Relaxed surfaces of GeMgGa3N5 (C2221)

Miller indices refer to the conventional cell with roughly a = 22.2 Å, b = 4.6 Å, c = 4.6 Å. A slab's termination, or an adsorbate's site, needn't be the most stable one. Unless it was free, the lattice is the bulk crystal's, which may come from another functional.

A (011) slab (42 Ga, 14 Ge, 14 Mg and 70 N atoms), relaxed in r2SCAN:
140
Lattice="6.4395 0 0 0 22.1565 0 0 0 24.2224" pbc="T T F"
N 6.436 4.497 7.088
N 3.228 8.985 7.144
N 6.426 0.073 7.325
N 3.279 13.349 7.29
N 6.371 13.332 7.295
Mg 1.603 14.39 7.286
N 0.086 17.761 7.278
N 3.123 17.754 7.276
Mg 4.822 18.758 7.277
N 3.238 22.128 7.255
N 3.219 4.483 7.387
N 6.428 8.887 7.372
Ga 1.641 0.879 7.513
Ga 4.801 0.924 7.513
Ga 1.551 5.36 7.472
Ga 4.884 5.364 7.474
Ga 1.634 9.792 7.477
Ga 4.798 9.831 7.509
Ge 4.828 14.148 7.523
Ge 1.607 18.606 7.542
N 4.828 15.566 8.711
Mg 6.438 3.33 8.793
Mg 3.218 7.762 8.8
Ga 3.22 16.632 8.848
Ga 6.433 16.633 8.849
N 1.605 19.983 8.782
N 1.711 2.245 8.879
N 4.725 2.25 8.903
Ge 3.216 3.34 8.865
N 1.5 6.68 8.887
N 4.934 6.679 8.894
Ge 6.436 7.777 8.87
N 1.61 11.119 8.873
N 4.818 11.139 8.938
Ga 0.012 12.215 8.871
Ga 3.197 12.224 8.857
Ga 3.231 21.044 8.876
Ga 6.422 21.046 8.865
N 1.607 15.553 8.988
N 4.826 19.953 8.957
N 3.213 4.456 10.378
N 0.001 8.879 10.408
N 0.016 0.014 10.487
N 3.195 0.015 10.525
Ga 1.604 1.141 10.519
Ga 4.827 1.115 10.527
Ga 1.61 5.562 10.509
Ga 4.821 5.558 10.51
Ga 1.603 10 10.515
Ga 4.826 9.982 10.522
N 0.09 13.336 10.5
N 3.119 13.324 10.504
Ge 1.607 14.426 10.488
Mg 4.822 14.462 10.514
N 3.338 17.734 10.494
N 6.315 17.73 10.494
Mg 1.604 18.826 10.531
Ge 4.829 18.846 10.485
N 6.437 4.449 10.597
N 3.21 8.876 10.584
N 1.606 15.554 11.98
N 4.831 19.96 11.998
N 1.508 2.245 12.115
N 4.921 2.245 12.108
Mg 3.214 3.37 12.111
Ge 6.434 3.352 12.111
N 1.726 6.658 12.112
N 4.703 6.658 12.11
Ge 3.214 7.79 12.111
Mg 6.434 7.756 12.111
N 1.584 11.112 12.125
N 4.845 11.112 12.098
Ga 3.214 12.221 12.111
Ga 6.434 12.247 12.111
Ga 3.214 16.647 12.111
Ga 6.434 16.643 12.111
Ga 3.214 21.047 12.111
Ga 6.434 21.072 12.111
N 4.823 15.554 12.243
N 1.598 19.96 12.224
N 6.431 4.449 13.625
N 3.219 8.876 13.639
N 3.234 0.015 13.697
N 6.413 0.014 13.736
Ga 1.602 1.115 13.696
Ga 4.825 1.141 13.704
Ga 1.607 5.558 13.712
Ga 4.819 5.562 13.714
Ga 1.603 9.982 13.7
Ga 4.825 10 13.708
N 3.31 13.324 13.719
N 6.339 13.336 13.723
Ge 4.822 14.426 13.735
Mg 1.607 14.462 13.708
N 0.114 17.73 13.728
N 3.091 17.734 13.729
Ge 1.6 18.846 13.737
Mg 4.825 18.826 13.691
N 3.216 4.456 13.845
N 6.428 8.879 13.814
N 4.822 15.553 15.235
N 4.718 2.245 15.343
N 1.704 2.25 15.319
N 1.495 6.679 15.329
N 4.929 6.68 15.335
N 1.611 11.139 15.284
N 4.819 11.119 15.349
N 1.603 19.953 15.265
Ga 3.198 21.044 15.346
Ge 3.213 3.34 15.357
Mg 6.43 3.33 15.429
Mg 3.211 7.762 15.423
Ge 6.432 7.777 15.353
Ga 3.232 12.224 15.366
Ga 6.417 12.215 15.351
Ga 3.208 16.632 15.374
Ga 6.435 16.633 15.373
N 4.824 19.983 15.441
Ga 0.007 21.046 15.357
N 1.601 15.566 15.511
Ga 1.628 0.924 16.71
Ga 4.788 0.879 16.709
Ga 1.545 5.364 16.749
Ga 1.631 9.831 16.714
Ga 4.794 9.792 16.746
Ge 1.601 14.148 16.699
Ge 4.822 18.606 16.681
N 3.21 4.483 16.835
Ga 4.878 5.36 16.751
N 0.003 0.073 16.898
N 0.001 8.887 16.85
N 0.058 13.332 16.927
N 3.149 13.349 16.933
Mg 4.826 14.39 16.937
N 3.306 17.754 16.946
N 6.343 17.761 16.944
Mg 1.607 18.758 16.945
N 3.191 22.128 16.968
N 6.433 4.497 17.135
N 3.201 8.985 17.078

A (510) slab (24 Ga, 8 Ge, 8 Mg and 40 N atoms), relaxed in r2SCAN:
80
Lattice="4.5516 0 0 0 15.8878 0 0 0 25.5675" pbc="T T F"
N 1.06 8.437 7.096
N 1.357 11.611 7.092
Mg 2.156 6.787 7.177
N 1.197 1.935 7.285
N 1.108 5.107 7.256
N 1.2 14.65 7.29
Ga 2.076 9.907 7.388
Ga 2.109 0.378 7.507
Ga 2.068 3.56 7.477
Ge 2.122 13.124 7.504
N 3.507 3.593 8.749
Ge 0.022 5.158 8.723
Ga 0.038 8.302 8.694
Mg 0.01 11.465 8.692
Ga 0.01 1.979 8.815
N 3.5 6.68 8.774
N 3.371 9.847 8.837
N 3.412 13.148 8.809
N 3.454 0.378 8.85
Ga 0.007 14.689 8.871
N 1.046 5.173 10.322
Ga 2.29 6.686 10.326
N 1.244 8.333 10.305
Mg 2.29 3.542 10.443
Ge 2.302 9.854 10.376
N 1.217 11.403 10.408
Ga 2.289 0.342 10.484
N 1.084 1.869 10.487
Ga 2.291 13.018 10.46
N 1.169 14.608 10.459
Mg 0.017 8.206 11.912
N 3.377 9.878 11.912
N 3.499 0.34 11.99
Ge 0.02 1.884 12.03
Ga 0.018 5.06 11.961
N 3.337 6.574 11.993
Ga 0.027 11.409 11.959
N 3.446 13.018 12.001
Ga 0.023 14.605 12.044
N 3.515 3.413 12.071
N 1.239 5.067 13.496
Ge 2.296 6.597 13.537
Ga 2.298 9.763 13.524
N 1.061 1.906 13.574
Ga 2.294 3.42 13.606
N 1.224 8.141 13.577
N 1.17 11.35 13.567
Ga 2.303 12.959 13.608
Mg 2.293 0.274 13.656
N 1.101 14.49 13.656
Mg 0.014 4.938 15.125
N 3.36 6.612 15.081
Ga 0.013 8.139 15.083
N 3.445 9.76 15.108
Ga 0.015 11.351 15.107
Ga 0.014 1.795 15.241
N 3.322 3.307 15.245
N 3.493 12.965 15.16
Ge 0.026 14.514 15.192
N 3.52 0.148 15.262
N 1.178 8.103 16.717
Ga 2.283 9.679 16.696
N 1.095 14.521 16.73
N 1.224 1.8 16.794
Ge 2.298 3.322 16.845
N 1.231 4.888 16.819
Ga 2.285 6.501 16.753
N 1.136 11.22 16.758
Ga 2.314 0.179 16.873
Mg 2.286 12.903 16.876
Ga 4.344 4.92 18.09
Ga 4.384 8.103 18.06
Ge 4.398 11.245 18.064
Ga 4.351 14.461 18.179
N 3.384 3.374 18.311
N 3.473 6.546 18.283
N 3.476 9.719 18.277
Mg 4.432 1.693 18.391
N 3.336 0.044 18.471
N 3.633 12.757 18.476

A (111) slab (24 Ga, 8 Ge, 8 Mg and 40 N atoms), relaxed in r2SCAN with the first 32 atoms held:
80
Lattice="6.4395 0 0 1.6112 11.1946 0 0 0 26.7086" pbc="T T F"
N 6.442 8.09 11.008
N 3.209 8.063 11.197
Ga 1.606 9.182 11.263
Ga 4.826 9.156 11.26
N 1.509 1.265 11.746
N 4.92 1.267 11.733
Mg 3.214 2.383 11.902
Ge 6.434 2.355 11.898
N 1.726 5.643 12.378
N 4.703 5.644 12.374
Mg 6.434 6.728 12.534
Ge 3.214 6.756 12.538
N 1.584 10.034 13.035
N 4.845 10.04 12.994
Ga 3.214 11.123 13.172
Ga 6.434 11.149 13.176
N 6.431 3.254 13.533
N 3.215 3.219 13.773
Ga 1.603 4.322 13.811
Ga 4.823 4.326 13.811
N 3.22 7.627 14.195
N 6.426 7.6 14.383
Ga 1.603 8.693 14.446
Ga 4.823 8.719 14.45
N 1.697 0.804 14.92
N 4.726 0.802 14.933
Ge 3.212 1.892 15.084
Mg 6.432 1.92 15.088
N 1.48 5.181 15.56
N 4.943 5.18 15.564
Mg 3.212 6.265 15.72
Ge 6.432 6.293 15.724
N 6.433 4.298 6.971
N 3.217 4.195 7.43
Ga 1.539 5 7.612
Ga 4.891 5.009 7.611
N 3.225 8.658 7.821
Mg 6.426 2.494 7.883
N 6.428 8.53 8.019
Ga 1.632 9.404 8.267
Ga 4.801 9.437 8.289
N 1.705 1.785 8.609
N 4.713 1.754 8.592
Ge 3.219 2.798 8.686
N 1.492 6.116 9.195
N 4.942 6.116 9.201
Mg 3.218 7.18 9.258
Ge 6.437 7.199 9.33
N 1.611 10.543 9.82
Ga 4.825 0.448 9.949
Ga 1.599 0.461 9.948
N 4.815 10.537 9.884
N 3.218 3.726 10.364
N 6.439 3.688 10.619
Ga 1.609 4.752 10.616
Ga 4.827 4.75 10.617
N 1.621 9.582 16.209
N 4.801 9.558 16.24
Ga 3.218 10.691 16.34
Ga 6.424 10.667 16.332
N 3.21 2.802 16.725
N 6.433 2.733 17.006
Ga 1.58 3.855 16.999
Ga 4.844 3.854 17
N 6.435 7.136 17.42
N 3.212 7.139 17.62
Ga 1.586 8.208 17.653
Ga 4.839 8.202 17.666
N 1.535 0.374 18.182
N 4.884 0.384 18.159
Mg 3.207 1.511 18.253
Ge 6.43 1.465 18.4
Ge 3.211 5.582 18.62
N 4.729 4.696 18.75
N 1.699 4.687 18.751
Mg 6.437 5.685 18.885
Ga 3.187 9.972 19.265
Ga 6.451 10.018 19.273
N 1.583 9.06 19.412
N 4.834 9.136 19.382
